Relaxed crystal structures

Mg9Ir2Te59O130 (P1), relaxed in r2SCAN:
{"group": "P1", "cell": {"a": 13.4, "b": 14.008, "c": 16.852, "alpha": 91.47, "beta": 70.52, "gamma": 75.65}, "sites": [["Ir", "1a", 0.843, 0.1785, 0.0995], ["Ir", "1a", 0.2477, 0.4944, 0.4971], ["Mg", "1a", 0.0556, 0.2931, 0.1], ["Mg", "1a", 0.4504, 0.6911, 0.896], ["Mg", "1a", 0.6468, 0.8934, 0.2981], ["Mg", "1a", 0.8479, 0.093, 0.6975], ["Mg", "1a", 0.9511, 0.7081, 0.9045], ["Mg", "1a", 0.7477, 0.5067, 0.5006], ["Mg", "1a", 0.5586, 0.3024, 0.1016], ["Mg", "1a", 0.3496, 0.1079, 0.7052], ["Mg", "1a", 0.1517, 0.9076, 0.3023], ["Te", "1a", 0.0458, 0.3685, 0.4903], ["Te", "1a", 0.2447, 0.5686, 0.8931], ["Te", "1a", 0.4464, 0.767, 0.2894], ["Te", "1a", 0.6427, 0.969, 0.6924], ["Te", "1a", 0.1538, 0.8328, 0.9083], ["Te", "1a", 0.9533, 0.6367, 0.5052], ["Te", "1a", 0.7658, 0.4276, 0.1049], ["Te", "1a", 0.5568, 0.23, 0.7095], ["Te", "1a", 0.3544, 0.0324, 0.3093], ["Te", "1a", 0.0861, 0.1343, 0.9178], ["Te", "1a", 0.3062, 0.3303, 0.3097], ["Te", "1a", 0.5012, 0.5291, 0.7089], ["Te", "1a", 0.7055, 0.731, 0.1087], ["Te", "1a", 0.8997, 0.9314, 0.5102], ["Te", "1a", 0.896, 0.875, 0.0906], ["Te", "1a", 0.698, 0.6686, 0.6878], ["Te", "1a", 0.5064, 0.4664, 0.2893], ["Te", "1a", 0.2995, 0.2661, 0.8923], ["Te", "1a", 0.0952, 0.0709, 0.49], ["Te", "1a", 0.0952, 0.0307, 0.1103], ["Te", "1a", 0.3057, 0.2304, 0.5105], ["Te", "1a", 0.508, 0.4279, 0.9073], ["Te", "1a", 0.7082, 0.6294, 0.3075], ["Te", "1a", 0.9061, 0.8289, 0.7079], ["Te", "1a", 0.8906, 0.9739, 0.8933], ["Te", "1a", 0.6881, 0.7727, 0.4914], ["Te", "1a", 0.4968, 0.5661, 0.092], ["Te", "1a", 0.2938, 0.371, 0.6952], ["Te", "1a", 0.0928, 0.1707, 0.2904], ["Te", "1a", 0.2569, 0.4206, 0.1184], ["Te", "1a", 0.4524, 0.6194, 0.5136], ["Te", "1a", 0.6555, 0.8215, 0.9155], ["Te", "1a", 0.8535, 0.0235, 0.3168], ["Te", "1a", 0.0524, 0.2242, 0.7176], ["Te", "1a", 0.7458, 0.5795, 0.8824], ["Te", "1a", 0.5531, 0.3696, 0.48], ["Te", "1a", 0.3504, 0.1755, 0.0846], ["Te", "1a", 0.142, 0.982, 0.6847], ["Te", "1a", 0.942, 0.7818, 0.2838], ["Te", "1a", 0.9664, 0.4735, 0.3109], ["Te", "1a", 0.1856, 0.6687, 0.686], ["Te", "1a", 0.3856, 0.873, 0.0878], ["Te", "1a", 0.5811, 0.0713, 0.4872], ["Te", "1a", 0.7853, 0.2707, 0.887], ["Te", "1a", 0.0134, 0.5242, 0.7167], ["Te", "1a", 0.8304, 0.3193, 0.2805], ["Te", "1a", 0.6169, 0.1294, 0.9131], ["Te", "1a", 0.4118, 0.9295, 0.5149], ["Te", "1a", 0.2237, 0.7294, 0.1085], ["Te", "1a", 0.0137, 0.5628, 0.0879], ["Te", "1a", 0.2022, 0.7629, 0.4819], ["Te", "1a", 0.4033, 0.9644, 0.8812], ["Te", "1a", 0.6079, 0.1659, 0.2773], ["Te", "1a", 0.8045, 0.364, 0.678], ["Te", "1a", 1.0014, 0.4372, 0.9232], ["Te", "1a", 0.7908, 0.2359, 0.5173], ["Te", "1a", 0.6003, 0.032, 0.1197], ["Te", "1a", 0.395, 0.835, 0.7202], ["Te", "1a", 0.1912, 0.637, 0.3136], ["O", "1a", 0.0932, 0.4969, 0.162], ["O", "1a", 0.2809, 0.6958, 0.5645], ["O", "1a", 0.4848, 0.8932, 0.9631], ["O", "1a", 0.6821, 0.0979, 0.3642], ["O", "1a", 0.8829, 0.297, 0.7627], ["O", "1a", 0.9189, 0.504, 0.8348], ["O", "1a", 0.7106, 0.2989, 0.4418], ["O", "1a", 0.5214, 0.102, 0.0344], ["O", "1a", 0.3174, 0.9056, 0.6349], ["O", "1a", 0.1192, 0.705, 0.2339], ["O", "1a", 0.3169, 0.6119, 0.1212], ["O", "1a", 0.5099, 0.8121, 0.5208], ["O", "1a", 0.7134, 0.0112, 0.9195], ["O", "1a", 0.9139, 0.2092, 0.3108], ["O", "1a", 0.1121, 0.4078, 0.7231], ["O", "1a", 0.688, 0.3876, 0.8791], ["O", "1a", 0.4848, 0.1907, 0.4809], ["O", "1a", 0.2907, 0.9871, 0.0773], ["O", "1a", 0.0865, 0.7827, 0.6753], ["O", "1a", 0.8874, 0.5895, 0.284], ["O", "1a", 0.055, 0.6146, 0.3692], ["O", "1a", 0.2574, 0.8144, 0.7724], ["O", "1a", 0.4615, 0.0141, 0.1735], ["O", "1a", 0.6581, 0.2078, 0.5772], ["O", "1a", 0.8658, 0.4096, 0.9726], ["O", "1a", 0.9413, 0.3884, 0.6239], ["O", "1a", 0.746, 0.1888, 0.2254], ["O", "1a", 0.5395, 0.9878, 0.8282], ["O", "1a", 0.3409, 0.7802, 0.4261], ["O", "1a", 0.1446, 0.5919, 0.0266], ["O", "1a", 0.9598, 0.7662, 0.1698], ["O", "1a", 0.1594, 0.967, 0.5703], ["O", "1a", 0.3634, 0.1625, 0.9708], ["O", "1a", 0.5674, 0.3564, 0.3661], ["O", "1a", 0.7633, 0.5639, 0.7682], ["O", "1a", 0.0353, 0.2417, 0.8309], ["O", "1a", 0.8375, 0.0377, 0.431], ["O", "1a", 0.64, 0.8351, 0.0294], ["O", "1a", 0.4343, 0.6297, 0.6286], ["O", "1a", 0.2443, 0.4362, 0.2324], ["O", "1a", 0.8884, 0.2795, 0.1486], ["O", "1a", 0.0921, 0.4791, 0.5157], ["O", "1a", 0.2956, 0.6729, 0.9193], ["O", "1a", 0.4931, 0.8721, 0.3198], ["O", "1a", 0.693, 0.0726, 0.7213], ["O", "1a", 0.1058, 0.7278, 0.8798], ["O", "1a", 0.9058, 0.5313, 0.4729], ["O", "1a", 0.7291, 0.3094, 0.0812], ["O", "1a", 0.5052, 0.1262, 0.6828], ["O", "1a", 0.3056, 0.9285, 0.28], ["O", "1a", 0.0949, 0.2446, 0.9759], ["O", "1a", 0.3178, 0.4406, 0.3703], ["O", "1a", 0.5066, 0.6412, 0.7675], ["O", "1a", 0.7033, 0.8436, 0.1704], ["O", "1a", 0.9068, 0.041, 0.5701], ["O", "1a", 0.8878, 0.7651, 0.0308], ["O", "1a", 0.694, 0.5577, 0.6276], ["O", "1a", 0.499, 0.3566, 0.2291], ["O", "1a", 0.2933, 0.156, 0.833], ["O", "1a", 0.0931, 0.959, 0.4299], ["O", "1a", 0.1051, 0.1577, 0.1377], ["O", "1a", 0.3014, 0.3626, 0.5411], ["O", "1a", 0.511, 0.5564, 0.9342], ["O", "1a", 0.7096, 0.7587, 0.3347], ["O", "1a", 0.9118, 0.9569, 0.7328], ["O", "1a", 0.8885, 0.8445, 0.8687], ["O", "1a", 0.6866, 0.6433, 0.4654], ["O", "1a", 0.4938, 0.4376, 0.0663], ["O", "1a", 0.2931, 0.2425, 0.6647], ["O", "1a", 0.0896, 0.0419, 0.2679], ["O", "1a", 0.1421, 0.0386, 0.9898], ["O", "1a", 0.3491, 0.2387, 0.3909], ["O", "1a", 0.5498, 0.4354, 0.7874], ["O", "1a", 0.7538, 0.637, 0.1872], ["O", "1a", 0.9461, 0.8344, 0.5876], ["O", "1a", 0.8477, 0.9734, 0.0148], ["O", "1a", 0.6488, 0.7645, 0.6116], ["O", "1a", 0.4557, 0.5613, 0.2123], ["O", "1a", 0.2516, 0.3618, 0.8144], ["O", "1a", 0.0482, 0.1675, 0.4121], ["O", "1a", 0.9406, 0.0619, 0.1264], ["O", "1a", 0.1431, 0.2716, 0.5268], ["O", "1a", 0.3443, 0.4682, 0.927], ["O", "1a", 0.5452, 0.6678, 0.3248], ["O", "1a", 0.7428, 0.8687, 0.7264], ["O", "1a", 0.0545, 0.9333, 0.8746], ["O", "1a", 0.8525, 0.7354, 0.4718], ["O", "1a", 0.6615, 0.517, 0.0695], ["O", "1a", 0.4569, 0.3307, 0.675], ["O", "1a", 0.2566, 0.1333, 0.274], ["O", "1a", 0.9323, 0.154, 0.9761], ["O", "1a", 0.1527, 0.3479, 0.3696], ["O", "1a", 0.3481, 0.5437, 0.7693], ["O", "1a", 0.5513, 0.7417, 0.1676], ["O", "1a", 0.7457, 0.9471, 0.5693], ["O", "1a", 0.0503, 0.8557, 0.0307], ["O", "1a", 0.8522, 0.6529, 0.6272], ["O", "1a", 0.66, 0.4509, 0.2276], ["O", "1a", 0.4518, 0.2547, 0.8336], ["O", "1a", 0.2498, 0.0578, 0.4317], ["O", "1a", 0.9567, 0.3775, 0.2247], ["O", "1a", 0.1633, 0.5626, 0.6209], ["O", "1a", 0.3566, 0.7712, 0.0223], ["O", "1a", 0.5504, 0.9752, 0.4215], ["O", "1a", 0.7539, 0.1728, 0.8222], ["O", "1a", 0.0505, 0.624, 0.7747], ["O", "1a", 0.8427, 0.4292, 0.3783], ["O", "1a", 0.6502, 0.2266, 0.9776], ["O", "1a", 0.4456, 0.0281, 0.5776], ["O", "1a", 0.2499, 0.8264, 0.1773], ["O", "1a", 0.0355, 0.428, 0.0384], ["O", "1a", 0.2159, 0.6252, 0.4433], ["O", "1a", 0.4293, 0.8269, 0.8365], ["O", "1a", 0.6335, 0.0275, 0.2359], ["O", "1a", 0.8297, 0.2276, 0.6368], ["O", "1a", 0.9705, 0.5738, 0.9649], ["O", "1a", 0.7689, 0.3722, 0.5624], ["O", "1a", 0.5774, 0.1702, 0.1607], ["O", "1a", 0.3713, 0.9717, 0.763], ["O", "1a", 0.17, 0.7699, 0.3638], ["O", "1a", 0.2053, 0.3038, 0.1116], ["O", "1a", 0.3985, 0.5065, 0.4961], ["O", "1a", 0.6041, 0.7043, 0.9065], ["O", "1a", 0.8007, 0.9066, 0.3098], ["O", "1a", 0.0007, 0.1062, 0.7108], ["O", "1a", 0.7999, 0.6944, 0.8902], ["O", "1a", 0.593, 0.4928, 0.4898], ["O", "1a", 0.4032, 0.2897, 0.0942], ["O", "1a", 0.1972, 0.0957, 0.6931], ["O", "1a", 0.9976, 0.8955, 0.2916]]}

Mg5OsTe36O78 (P3), relaxed in r2SCAN:
{"group": "P3", "cell": {"a": 10.214, "c": 19.096}, "sites": [["Os", "1a", 0, 0, 0.2439], ["Mg", "1a", 0, 0, 0.7569], ["Mg", "1c", "2/3", "1/3", 0.5761], ["Mg", "1c", "2/3", "1/3", 0.09], ["Mg", "1b", "1/3", "2/3", 0.9108], ["Mg", "1b", "1/3", "2/3", 0.4224], ["Te", "3d", 0.0625, 0.2323, 0.9094], ["Te", "3d", 0.727, 0.565, 0.2426], ["Te", "3d", 0.3961, 0.8985, 0.575], ["Te", "3d", 0.9318, 0.7655, 0.0919], ["Te", "3d", 0.6051, 0.1013, 0.4237], ["Te", "3d", 0.2707, 0.4348, 0.758], ["Te", "3d", 0.0799, 0.2367, 0.4039], ["Te", "3d", 0.7502, 0.5713, 0.7376], ["Te", "3d", 0.4176, 0.9053, 0.0716], ["Te", "3d", 0.9166, 0.762, 0.5955], ["Te", "3d", 0.5836, 0.0952, 0.9292], ["Te", "3d", 0.249, 0.429, 0.2606], ["O", "1a", 0, 0, 0.4109], ["O", "1a", 0, 0, 0.5878], ["O", "1c", "2/3", "1/3", 0.7453], ["O", "1c", "2/3", "1/3", 0.9208], ["O", "1b", "1/3", "2/3", 0.0802], ["O", "1b", "1/3", "2/3", 0.2549], ["O", "3d", 0.0025, 0.2527, 0.5529], ["O", "3d", 0.6682, 0.5866, 0.8864], ["O", "3d", 0.3384, 0.918, 0.2169], ["O", "3d", 0.9965, 0.7483, 0.4442], ["O", "3d", 0.6641, 0.0806, 0.7805], ["O", "3d", 0.3332, 0.4123, 0.1153], ["O", "3d", 0.0517, 0.1918, 0.8141], ["O", "3d", 0.7187, 0.5253, 0.1469], ["O", "3d", 0.3849, 0.8583, 0.4796], ["O", "3d", 0.9352, 0.8, 0.1895], ["O", "3d", 0.616, 0.1407, 0.5193], ["O", "3d", 0.2812, 0.4746, 0.8534], ["O", "3d", 0.0575, 0.1825, 0.0733], ["O", "3d", 0.7211, 0.516, 0.4023], ["O", "3d", 0.3885, 0.8496, 0.736], ["O", "3d", 0.9447, 0.8173, 0.9319], ["O", "3d", 0.614, 0.1503, 0.2635], ["O", "3d", 0.2782, 0.4838, 0.597], ["O", "3d", 0.1039, 0.9015, 0.3037], ["O", "3d", 0.7577, 0.2205, 0.6401], ["O", "3d", 0.4222, 0.5518, 0.9743], ["O", "3d", 0.9082, 0.1121, 0.6931], ["O", "3d", 0.5758, 0.4458, 0.0264], ["O", "3d", 0.2404, 0.7808, 0.3586]]}
